Relaxed structures from a DFT study of GaMe3 adsorbed on bare β-Mo2N(001)

They can include metastable forms and reference structures, such as a clean host or a free molecule. Learned potentials proposed many of the starting structures, and made any amorphous part.

A slab (C3GaH9Mo64N32), relaxed in r2SCAN+rVV10 with the first 48 atoms held:
109
Lattice="12.0144 0 0 0 12.0144 0 0 0 27" pbc="T T F"
Mo 3.004 0 5
Mo 9.011 0 5
Mo 0 3.004 5
Mo 6.007 3.004 5
Mo 3.004 6.007 5
Mo 9.011 6.007 5
Mo 0 9.011 5
Mo 6.007 9.011 5
N 4.505 1.502 5.111
N 10.513 1.502 5.111
N 1.502 4.505 5.111
N 7.509 4.505 5.111
N 4.505 7.509 5.111
N 10.513 7.509 5.111
N 1.502 10.513 5.111
N 7.509 10.513 5.111
Mo 0 0 5.221
Mo 6.007 0 5.221
Mo 3.004 3.004 5.221
Mo 9.011 3.004 5.221
Mo 0 6.007 5.221
Mo 6.007 6.007 5.221
Mo 3.004 9.011 5.221
Mo 9.011 9.011 5.221
Mo 1.502 1.502 6.975
Mo 7.509 1.502 6.975
Mo 4.505 4.505 6.975
Mo 10.513 4.505 6.975
Mo 1.502 7.509 6.975
Mo 7.509 7.509 6.975
Mo 4.505 10.513 6.975
Mo 10.513 10.513 6.975
N 3.004 0 7.085
N 9.011 0 7.085
N 0 3.004 7.085
N 6.007 3.004 7.085
N 3.004 6.007 7.085
N 9.011 6.007 7.085
N 0 9.011 7.085
N 6.007 9.011 7.085
Mo 4.505 1.502 7.196
Mo 10.513 1.502 7.196
Mo 1.502 4.505 7.196
Mo 7.509 4.505 7.196
Mo 4.505 7.509 7.196
Mo 10.513 7.509 7.196
Mo 1.502 10.513 7.196
Mo 7.509 10.513 7.196
N 1.505 1.512 9.068
N 7.509 1.502 9.088
N 4.503 4.498 9.054
N 10.523 4.508 9.068
N 1.495 7.506 9.054
N 7.501 7.501 9.078
N 4.498 10.505 9.078
N 10.513 10.513 9.088
Mo 0.003 0.006 9.185
Mo 3.014 3.026 9.176
Mo 9.017 3.006 9.185
Mo 0.022 6.018 9.176
Mo 5.988 5.988 9.172
Mo 2.985 8.992 9.172
Mo 9.001 9.011 9.187
Mo 6.007 12.005 9.187
Mo 3.005 0.001 9.299
Mo 9.016 0.005 9.311
Mo 5.999 3.004 9.314
Mo 11.979 2.969 9.295
Mo 3.009 6.013 9.297
Mo 9.012 6.009 9.299
Mo 0 9.003 9.314
Mo 6.023 9.027 9.297
Mo 4.497 1.493 10.967
Mo 10.504 1.493 10.963
Mo 1.471 4.475 11.028
Mo 7.508 4.51 10.961
Mo 4.53 7.534 10.961
Mo 10.504 7.501 10.967
Mo 1.506 10.512 10.961
Mo 7.511 10.514 10.968
Mo 1.478 1.429 11.052
Mo 7.492 1.521 11.071
Mo 10.44 4.481 11.052
Mo 4.482 4.589 11.115
Mo 1.585 7.485 11.115
Mo 7.557 7.557 11.065
Mo 10.531 10.496 11.071
Mo 4.553 10.561 11.065
N 3.012 2.945 11.289
N 6.059 6.04 11.302
N 11.956 6.015 11.29
N 3.037 9.062 11.301
N 6.037 0.014 11.388
N 8.994 2.984 11.388
N 9.025 9.04 11.387
N 11.995 11.998 11.388
H 0.604 3.607 12.949
Ga 2.753 5.758 12.924
H 5.106 4.304 13.218
H 1.298 8.111 13.217
C 1.298 4.3 13.46
C 4.446 5.03 13.745
C 2.024 7.45 13.745
H 1.925 3.658 14.078
H 0.655 4.928 14.079
H 5.101 5.845 14.053
H 2.839 8.105 14.053
H 4.107 4.467 14.616
H 1.46 7.111 14.615

A slab (C3GaH9Mo64N32), relaxed in r2SCAN+rVV10 with the first 48 atoms held:
109
Lattice="12.0144 0 0 0 12.0144 0 0 0 27" pbc="T T F"
Mo 3.004 0 5
Mo 9.011 0 5
Mo 0 3.004 5
Mo 6.007 3.004 5
Mo 3.004 6.007 5
Mo 9.011 6.007 5
Mo 0 9.011 5
Mo 6.007 9.011 5
N 4.505 1.502 5.111
N 10.513 1.502 5.111
N 1.502 4.505 5.111
N 7.509 4.505 5.111
N 4.505 7.509 5.111
N 10.513 7.509 5.111
N 1.502 10.513 5.111
N 7.509 10.513 5.111
Mo 0 0 5.221
Mo 6.007 0 5.221
Mo 3.004 3.004 5.221
Mo 9.011 3.004 5.221
Mo 0 6.007 5.221
Mo 6.007 6.007 5.221
Mo 3.004 9.011 5.221
Mo 9.011 9.011 5.221
Mo 1.502 1.502 6.975
Mo 7.509 1.502 6.975
Mo 4.505 4.505 6.975
Mo 10.513 4.505 6.975
Mo 1.502 7.509 6.975
Mo 7.509 7.509 6.975
Mo 4.505 10.513 6.975
Mo 10.513 10.513 6.975
N 3.004 0 7.085
N 9.011 0 7.085
N 0 3.004 7.085
N 6.007 3.004 7.085
N 3.004 6.007 7.085
N 9.011 6.007 7.085
N 0 9.011 7.085
N 6.007 9.011 7.085
Mo 4.505 1.502 7.196
Mo 10.513 1.502 7.196
Mo 1.502 4.505 7.196
Mo 7.509 4.505 7.196
Mo 4.505 7.509 7.196
Mo 10.513 7.509 7.196
Mo 1.502 10.513 7.196
Mo 7.509 10.513 7.196
N 1.504 1.509 9.054
N 7.498 1.499 9.067
N 4.502 4.495 9.068
N 10.512 4.505 9.088
N 1.51 7.517 9.079
N 7.508 7.509 9.088
N 4.513 10.515 9.054
N 10.52 10.52 9.078
Mo 0.018 0.018 9.17
Mo 2.992 2.981 9.177
Mo 9.004 3.001 9.185
Mo 0 6.016 9.187
Mo 6.005 6.001 9.185
Mo 3.022 9.03 9.172
Mo 9.021 9.011 9.187
Mo 5.985 12.005 9.176
Mo 0.008 3.004 9.314
Mo 6.041 3.038 9.295
Mo 3.002 6.005 9.299
Mo 9.006 6.002 9.311
Mo 6.007 9.018 9.313
Mo 11.998 8.994 9.297
Mo 2.998 12.009 9.296
Mo 9.009 12.013 9.298
Mo 4.535 1.532 11.029
Mo 10.513 1.497 10.961
Mo 1.509 4.514 10.968
Mo 7.518 4.514 10.963
Mo 4.501 7.51 10.961
Mo 10.511 7.507 10.968
Mo 1.476 10.488 10.961
Mo 7.517 10.52 10.967
Mo 1.526 1.419 11.115
Mo 7.582 1.525 11.052
Mo 10.529 4.487 11.071
Mo 4.529 4.577 11.052
Mo 1.454 7.461 11.065
Mo 7.49 7.525 11.071
Mo 4.421 10.535 11.114
Mo 10.463 10.465 11.064
N 2.995 3.062 11.291
N 2.97 8.959 11.302
N 6.066 12.006 11.289
N 11.963 11.982 11.299
N 9.027 3.023 11.388
N 6.026 6.023 11.389
N 11.985 5.993 11.387
N 8.996 8.981 11.387
Ga 3.251 0.248 12.925
H 5.41 2.382 12.949
H 0.9 1.705 13.222
H 4.704 9.912 13.221
C 4.701 1.709 13.463
C 1.557 0.974 13.745
C 3.971 10.566 13.746
H 0.9 0.158 14.047
H 3.153 9.909 14.04
H 5.328 1.085 14.101
H 4.073 2.369 14.063
H 1.896 1.531 14.621
H 4.526 10.898 14.625

A slab (C3GaH9Mo64N32), relaxed in r2SCAN+rVV10 with the first 48 atoms held:
109
Lattice="12.0144 0 0 0 12.0144 0 0 0 27" pbc="T T F"
Mo 3.004 0 5
Mo 9.011 0 5
Mo 0 3.004 5
Mo 6.007 3.004 5
Mo 3.004 6.007 5
Mo 9.011 6.007 5
Mo 0 9.011 5
Mo 6.007 9.011 5
N 4.505 1.502 5.111
N 10.513 1.502 5.111
N 1.502 4.505 5.111
N 7.509 4.505 5.111
N 4.505 7.509 5.111
N 10.513 7.509 5.111
N 1.502 10.513 5.111
N 7.509 10.513 5.111
Mo 0 0 5.221
Mo 6.007 0 5.221
Mo 3.004 3.004 5.221
Mo 9.011 3.004 5.221
Mo 0 6.007 5.221
Mo 6.007 6.007 5.221
Mo 3.004 9.011 5.221
Mo 9.011 9.011 5.221
Mo 1.502 1.502 6.975
Mo 7.509 1.502 6.975
Mo 4.505 4.505 6.975
Mo 10.513 4.505 6.975
Mo 1.502 7.509 6.975
Mo 7.509 7.509 6.975
Mo 4.505 10.513 6.975
Mo 10.513 10.513 6.975
N 3.004 0 7.085
N 9.011 0 7.085
N 0 3.004 7.085
N 6.007 3.004 7.085
N 3.004 6.007 7.085
N 9.011 6.007 7.085
N 0 9.011 7.085
N 6.007 9.011 7.085
Mo 4.505 1.502 7.196
Mo 10.513 1.502 7.196
Mo 1.502 4.505 7.196
Mo 7.509 4.505 7.196
Mo 4.505 7.509 7.196
Mo 10.513 7.509 7.196
Mo 1.502 10.513 7.196
Mo 7.509 10.513 7.196
N 1.512 1.505 9.068
N 7.507 1.494 9.054
N 4.499 4.503 9.054
N 10.505 4.498 9.078
N 1.503 7.509 9.088
N 7.502 7.501 9.078
N 4.509 10.523 9.067
N 10.514 10.513 9.088
Mo 0.007 0.002 9.185
Mo 6.018 0.022 9.176
Mo 3.026 3.014 9.177
Mo 8.992 2.985 9.172
Mo 5.989 5.989 9.171
Mo 12.006 6.007 9.187
Mo 3.007 9.017 9.185
Mo 9.011 9.001 9.187
Mo 9.004 0 9.313
Mo 0.002 3.006 9.299
Mo 6.013 3.009 9.296
Mo 3.004 5.999 9.314
Mo 9.028 6.024 9.297
Mo 0.005 9.016 9.311
Mo 6.009 9.012 9.298
Mo 2.969 11.98 9.295
Mo 4.476 1.471 11.028
Mo 10.512 1.506 10.961
Mo 1.494 4.498 10.968
Mo 7.534 4.531 10.961
Mo 4.51 7.508 10.961
Mo 10.515 7.511 10.968
Mo 1.493 10.504 10.963
Mo 7.502 10.505 10.967
Mo 1.43 1.478 11.052
Mo 7.488 1.586 11.115
Mo 4.588 4.482 11.114
Mo 10.562 4.553 11.065
Mo 1.521 7.493 11.071
Mo 7.557 7.558 11.064
Mo 4.482 10.44 11.052
Mo 10.496 10.532 11.071
N 2.946 3.012 11.29
N 9.063 3.037 11.302
N 6.04 6.058 11.301
N 6.016 11.956 11.289
N 0.015 6.037 11.387
N 2.984 8.994 11.389
N 9.04 9.025 11.387
N 11.999 11.995 11.388
H 3.616 0.602 12.946
Ga 5.761 2.753 12.924
H 8.115 1.302 13.221
H 4.303 5.104 13.218
C 4.303 1.3 13.46
C 7.454 2.028 13.747
C 5.034 4.448 13.743
H 5.85 5.105 14.044
H 4.928 0.661 14.086
H 3.653 1.926 14.074
H 8.108 2.845 14.052
H 7.118 1.465 14.619
H 4.475 4.111 14.618

A slab (C3GaH9Mo64N32), relaxed in r2SCAN+rVV10 with the first 48 atoms held:
109
Lattice="12.0144 0 0 0 12.0144 0 0 0 27" pbc="T T F"
Mo 3.004 0 5
Mo 9.011 0 5
Mo 0 3.004 5
Mo 6.007 3.004 5
Mo 3.004 6.007 5
Mo 9.011 6.007 5
Mo 0 9.011 5
Mo 6.007 9.011 5
N 4.505 1.502 5.111
N 10.513 1.502 5.111
N 1.502 4.505 5.111
N 7.509 4.505 5.111
N 4.505 7.509 5.111
N 10.513 7.509 5.111
N 1.502 10.513 5.111
N 7.509 10.513 5.111
Mo 0 0 5.221
Mo 6.007 0 5.221
Mo 3.004 3.004 5.221
Mo 9.011 3.004 5.221
Mo 0 6.007 5.221
Mo 6.007 6.007 5.221
Mo 3.004 9.011 5.221
Mo 9.011 9.011 5.221
Mo 1.502 1.502 6.975
Mo 7.509 1.502 6.975
Mo 4.505 4.505 6.975
Mo 10.513 4.505 6.975
Mo 1.502 7.509 6.975
Mo 7.509 7.509 6.975
Mo 4.505 10.513 6.975
Mo 10.513 10.513 6.975
N 3.004 0 7.085
N 9.011 0 7.085
N 0 3.004 7.085
N 6.007 3.004 7.085
N 3.004 6.007 7.085
N 9.011 6.007 7.085
N 0 9.011 7.085
N 6.007 9.011 7.085
Mo 4.505 1.502 7.196
Mo 10.513 1.502 7.196
Mo 1.502 4.505 7.196
Mo 7.509 4.505 7.196
Mo 4.505 7.509 7.196
Mo 10.513 7.509 7.196
Mo 1.502 10.513 7.196
Mo 7.509 10.513 7.196
N 1.492 1.491 9.092
N 7.511 1.505 9.079
N 4.516 4.515 9.092
N 10.508 4.51 9.07
N 1.497 7.514 9.071
N 7.521 7.516 9.064
Mo 9.025 8.995 9.134
N 4.502 10.51 9.08
N 10.506 10.5 9.065
Mo 5.999 0.007 9.185
Mo 3.009 2.999 9.187
Mo 9.009 3.01 9.184
Mo 6.032 6.033 9.202
Mo 12.01 6.012 9.167
Mo 2.998 9.012 9.186
Mo 11.992 11.989 9.201
Mo 9.018 0.006 9.306
Mo 0.006 3.005 9.301
Mo 6.008 3.01 9.307
Mo 3.002 6.003 9.302
Mo 9.002 6.008 9.32
Mo -0.001 9.019 9.322
Mo 6.001 9.003 9.308
Mo 2.997 12.013 9.307
Mo 7.481 10.542 10.939
Mo 4.511 1.496 10.966
Mo 10.518 1.523 10.962
Mo 1.507 4.499 10.961
Mo 7.505 4.491 10.969
Mo 4.484 7.504 10.964
Mo 10.533 7.482 11.024
Mo 1.515 10.518 10.97
Mo 1.526 1.536 11.077
Mo 7.514 1.498 11.064
Mo 4.471 4.48 11.076
Mo 10.496 4.48 11.053
Mo 1.525 7.525 11.055
Mo 7.419 7.457 11.1
Mo 4.509 10.508 11.065
Mo 10.562 10.613 11.094
N 8.991 9.039 11.242
N 0.041 5.969 11.298
N 5.999 0.008 11.379
N 0.051 0.054 11.379
N 3.013 2.994 11.391
N 9.005 2.998 11.376
N 5.953 5.957 11.375
N 3.008 9.017 11.378
H 11.024 6.588 13.13
H 6.909 7.294 13.283
Ga 9.213 8.798 13.265
H 10.642 11.109 13.323
C 10.694 7.483 13.668
C 7.43 8.094 13.845
C 9.826 10.6 13.873
H 11.581 8.039 13.972
H 6.694 8.881 14.011
H 9.023 11.329 13.984
H 10.218 7.057 14.56
H 7.638 7.604 14.802
H 10.276 10.424 14.857

A slab (C3GaH9Mo64N32), relaxed in rev-vdW-DF2 with the first 48 atoms held:
109
Lattice="12.0456 0 0 0 12.0456 0 0 0 27.0702" pbc="T T F"
Mo 3.012 0 5.013
Mo 9.034 0 5.013
Mo 0 3.012 5.013
Mo 6.023 3.012 5.013
Mo 3.012 6.023 5.013
Mo 9.034 6.023 5.013
Mo 0 9.034 5.013
Mo 6.023 9.034 5.013
N 4.517 1.506 5.124
N 10.54 1.506 5.124
N 1.506 4.517 5.124
N 7.529 4.517 5.124
N 4.517 7.529 5.124
N 10.54 7.529 5.124
N 1.506 10.54 5.124
N 7.529 10.54 5.124
Mo 0 0 5.235
Mo 6.023 0 5.235
Mo 3.012 3.012 5.235
Mo 9.034 3.012 5.235
Mo 0 6.023 5.235
Mo 6.023 6.023 5.235
Mo 3.012 9.034 5.235
Mo 9.034 9.034 5.235
Mo 1.506 1.506 6.993
Mo 7.529 1.506 6.993
Mo 4.517 4.517 6.993
Mo 10.54 4.517 6.993
Mo 1.506 7.529 6.993
Mo 7.529 7.529 6.993
Mo 4.517 10.54 6.993
Mo 10.54 10.54 6.993
N 3.012 0 7.103
N 9.034 0 7.103
N 0 3.012 7.103
N 6.023 3.012 7.103
N 3.012 6.023 7.103
N 9.034 6.023 7.103
N 0 9.034 7.103
N 6.023 9.034 7.103
Mo 4.517 1.506 7.215
Mo 10.54 1.506 7.215
Mo 1.506 4.517 7.215
Mo 7.529 4.517 7.215
Mo 4.517 7.529 7.215
Mo 10.54 7.529 7.215
Mo 1.506 10.54 7.215
Mo 7.529 10.54 7.215
N 1.508 1.511 9.084
N 7.52 1.504 9.095
N 4.515 4.509 9.095
N 10.54 4.516 9.111
N 1.51 7.533 9.102
N 7.528 7.529 9.111
N 4.522 10.542 9.083
N 10.544 10.545 9.102
Mo 0.013 0.015 9.194
Mo 3.003 2.992 9.207
Mo 9.032 3.01 9.205
Mo 0 6.029 9.208
Mo 6.021 6.02 9.206
Mo 3.026 9.047 9.194
Mo 9.041 9.034 9.208
Mo 6.003 12.037 9.206
Mo 0.008 3.011 9.332
Mo 6.051 3.039 9.314
Mo 3.009 6.021 9.319
Mo 9.03 6.019 9.329
Mo 6.023 9.042 9.332
Mo 12.034 9.022 9.317
Mo 3.006 12.04 9.315
Mo 9.033 12.044 9.319
Mo 10.539 1.504 11
Mo 1.508 4.527 11.009
Mo 7.535 4.523 11.002
Mo 4.516 7.527 11
Mo 10.539 7.527 11.008
Mo 1.482 10.516 10.997
Mo 7.539 10.543 11.009
Mo 1.529 1.438 11.146
Mo 4.546 1.535 11.066
Mo 7.595 1.523 11.085
Mo 10.551 4.504 11.103
Mo 4.535 4.583 11.085
Mo 1.467 7.491 11.096
Mo 7.515 7.54 11.103
Mo 10.503 10.501 11.096
Mo 4.45 10.562 11.146
N 3.004 3.067 11.324
N 2.985 8.991 11.325
N 6.079 12.038 11.323
N 12.002 12.019 11.325
N 9.047 3.028 11.404
N 6.04 6.035 11.404
N 12.022 6.015 11.401
N 9.026 9.01 11.401
Ga 3.25 0.236 12.954
H 5.445 2.43 12.988
H 4.743 9.929 13.248
H 0.895 1.72 13.254
C 4.737 1.724 13.479
C 1.562 0.995 13.791
C 4.016 10.593 13.787
H 0.906 0.175 14.112
H 5.371 1.078 14.103
H 4.093 2.36 14.102
H 3.2 9.934 14.109
H 1.915 1.572 14.657
H 4.594 10.947 14.652

A slab (C3GaH9Mo64N32), relaxed in vdW-DF2 with the first 48 atoms held:
109
Lattice="12.3616 0 0 0 12.3616 0 0 0 27.7803" pbc="T T F"
Mo 3.091 0 5.144
Mo 9.271 0 5.144
Mo 0 3.091 5.144
Mo 6.181 3.091 5.144
Mo 3.091 6.181 5.144
Mo 9.271 6.181 5.144
Mo 0 9.271 5.144
Mo 6.181 9.271 5.144
N 4.635 1.545 5.259
N 10.817 1.545 5.259
N 1.545 4.635 5.259
N 7.726 4.635 5.259
N 4.635 7.726 5.259
N 10.817 7.726 5.259
N 1.545 10.817 5.259
N 7.726 10.817 5.259
Mo 0 0 5.372
Mo 6.181 0 5.372
Mo 3.091 3.091 5.372
Mo 9.271 3.091 5.372
Mo 0 6.181 5.372
Mo 6.181 6.181 5.372
Mo 3.091 9.271 5.372
Mo 9.271 9.271 5.372
Mo 1.545 1.545 7.177
Mo 7.726 1.545 7.177
Mo 4.635 4.635 7.177
Mo 10.817 4.635 7.177
Mo 1.545 7.726 7.177
Mo 7.726 7.726 7.177
Mo 4.635 10.817 7.177
Mo 10.817 10.817 7.177
N 3.091 0 7.29
N 9.271 0 7.29
N 0 3.091 7.29
N 6.181 3.091 7.29
N 3.091 6.181 7.29
N 9.271 6.181 7.29
N 0 9.271 7.29
N 6.181 9.271 7.29
Mo 4.635 1.545 7.404
Mo 10.817 1.545 7.404
Mo 1.545 4.635 7.404
Mo 7.726 4.635 7.404
Mo 4.635 7.726 7.404
Mo 10.817 7.726 7.404
Mo 1.545 10.817 7.404
Mo 7.726 10.817 7.404
N 1.546 1.548 9.348
N 1.553 7.731 9.347
N 4.629 10.815 9.319
N 10.819 10.823 9.35
Mo 12.357 0.021 9.436
N 7.705 1.538 9.361
Mo 3.077 3.076 9.447
N 4.636 4.62 9.352
N 10.815 4.649 9.362
N 7.727 7.724 9.354
Mo 3.101 9.29 9.379
Mo 9.261 3.098 9.453
Mo 0.004 6.209 9.462
Mo 6.179 6.174 9.461
Mo 9.282 9.275 9.454
Mo 6.122 12.331 9.49
Mo 6.178 3.085 9.624
Mo 12.344 3.099 9.599
Mo 3.095 6.177 9.607
Mo 9.26 6.171 9.613
Mo 12.338 9.243 9.6
Mo 6.197 9.268 9.628
Mo 3.048 12.31 9.579
Mo 9.257 12.355 9.609
Mo 10.815 1.559 11.309
Mo 1.54 4.638 11.316
Mo 7.735 4.638 11.3
Mo 4.619 7.73 11.291
Mo 10.816 7.737 11.318
Mo 1.6 10.831 11.349
Mo 7.766 10.814 11.314
Mo 1.567 1.492 11.411
Mo 7.793 1.557 11.4
Mo 10.832 4.608 11.409
Mo 4.651 4.714 11.396
Mo 1.476 7.659 11.403
Mo 7.718 7.72 11.399
Mo 10.815 10.784 11.397
Mo 4.644 1.586 11.5
N 3.087 9.224 11.521
Mo 4.672 10.901 11.548
N 12.294 0.004 11.626
N 3.057 3.178 11.618
N 6.297 0.015 11.66
N 9.271 3.114 11.717
N 6.202 6.193 11.718
N 12.316 6.166 11.722
N 9.276 9.247 11.704
Ga 3.043 12.353 13.238
C 5.09 2.082 13.699
H 5.836 2.884 13.711
H 5.957 9.609 13.694
C 5.135 10.333 13.724
H 5.522 1.233 14.237
H 4.217 2.444 14.248
H 4.296 9.847 14.231
H 5.475 11.17 14.339
C 2.731 0.021 15.246
H 2.16 0.912 15.511
H 2.157 11.495 15.522
H 3.679 0.022 15.783
